Relaxed structures from a DFT study of Co3Si (P63/mmc)

They can include metastable forms and reference structures, such as a clean host or a free molecule. Learned potentials proposed many of the starting structures, and made any amorphous part.

A crystal (Co3Si), relaxed in rev-vdW-DF2:
{"group": "P6_3/mmc", "cell": {"a": 4.928, "c": 3.933}, "sites": [["Co", "6h", 0.1664, 0.3328, 0.25], ["Si", "2d", "1/3", "2/3", 0.75]]}
